Relaxed crystal structures

Mn3(AsO4)2 (R-3m), relaxed in r2SCAN+U:
{"group": "R-3m", "cell": {"a": 6.215, "c": 13.744}, "sites": [["Mn", "9e", 0.5, 0, 0], ["As", "6c", 0, 0, 0.1196], ["O", "6c", 0, 0, 0.2466], ["O", "18h", 0.1508, -0.1508, 0.0846]]}

Mn3(PO4)2 (R-3m), relaxed in r2SCAN+U:
{"group": "R-3m", "cell": {"a": 6.057, "c": 13.298}, "sites": [["Mn", "9e", 0.5, 0, 0], ["P", "6c", 0, 0, 0.1211], ["O", "6c", 0, 0, 0.2414], ["O", "18h", 0.1405, -0.1405, 0.0879]]}

Mn3(AsO4)2 (C2/m), relaxed in r2SCAN+U:
{"group": "C2/m", "cell": {"a": 9.914, "b": 6.191, "c": 5.325, "beta": 111.45}, "sites": [["Mn", "2a", 0, 0, 0], ["Mn", "4h", 0, 0.2721, 0.5], ["As", "4i", 0.6842, 0, 0.1347], ["O", "4i", 0.6336, 0, 0.7946], ["O", "4i", 0.872, 0, 0.2638], ["O", "8j", 0.1253, 0.2743, 0.242]]}

MnAs2O6 (C2/c), relaxed in r2SCAN+U:
{"group": "C2/c", "cell": {"a": 10.418, "b": 9.227, "c": 5.331, "beta": 107.28}, "sites": [["Mn", "4e", 0, 0.8869, 0.25], ["As", "8f", 0.2825, 0.0928, 0.256], ["O", "8f", 0.1173, 0.07, 0.1538], ["O", "8f", 0.3422, 0.2582, 0.2976], ["O", "8f", 0.3575, 0.0043, 0.0439]]}

MnAs2O6 (P42/mnm), relaxed in r2SCAN+U:
{"group": "P4_2/mnm", "cell": {"a": 4.5, "c": 8.83}, "sites": [["Mn", "2a", 0, 0, 0], ["As", "4e", 0, 0, 0.332], ["O", "4f", 0.3202, 0.3202, 0], ["O", "8j", 0.2936, 0.2936, 0.3194]]}

Mn2As2O7 (P-31m), relaxed in r2SCAN+U:
{"group": "P-31m", "cell": {"a": 5.2, "c": 6.854}, "sites": [["Mn", "2c", "1/3", "2/3", 0], ["As", "2e", 0, 0, 0.25], ["O", "1b", 0, 0, 0.5], ["O", "6k", 0.3096, 0, 0.1789]]}

MnAs2O5 (P1), relaxed in r2SCAN+U:
{"group": "P1", "cell": {"a": 5.124, "b": 5.177, "c": 11.037, "alpha": 83.18, "beta": 103.41, "gamma": 119.74}, "sites": [["Mn", "1a", 0.3333, 0.6667, 0], ["Mn", "1a", 0.6674, 0.3347, 0], ["As", "1a", 0.0806, 0.9988, 0.1629], ["As", "1a", 0.9202, 0.0019, 0.8373], ["As", "1a", 0.3321, 0.3563, 0.4058], ["As", "1a", 0.9257, 0.3581, 0.5917], ["O", "1a", 0.1657, 0.0047, 0.3241], ["O", "1a", 0.8438, 0.0085, 0.6761], ["O", "1a", 0.3673, 0.9973, 0.1135], ["O", "1a", 0.0577, 0.3112, 0.1162], ["O", "1a", 0.7476, 0.6861, 0.1184], ["O", "1a", 0.6321, 0.0008, 0.8869], ["O", "1a", 0.9399, 0.6884, 0.8807], ["O", "1a", 0.2544, 0.3131, 0.8854], ["O", "1a", 0.5256, 0.2376, 0.5372], ["O", "1a", 0.9874, 0.2371, 0.4613]]}
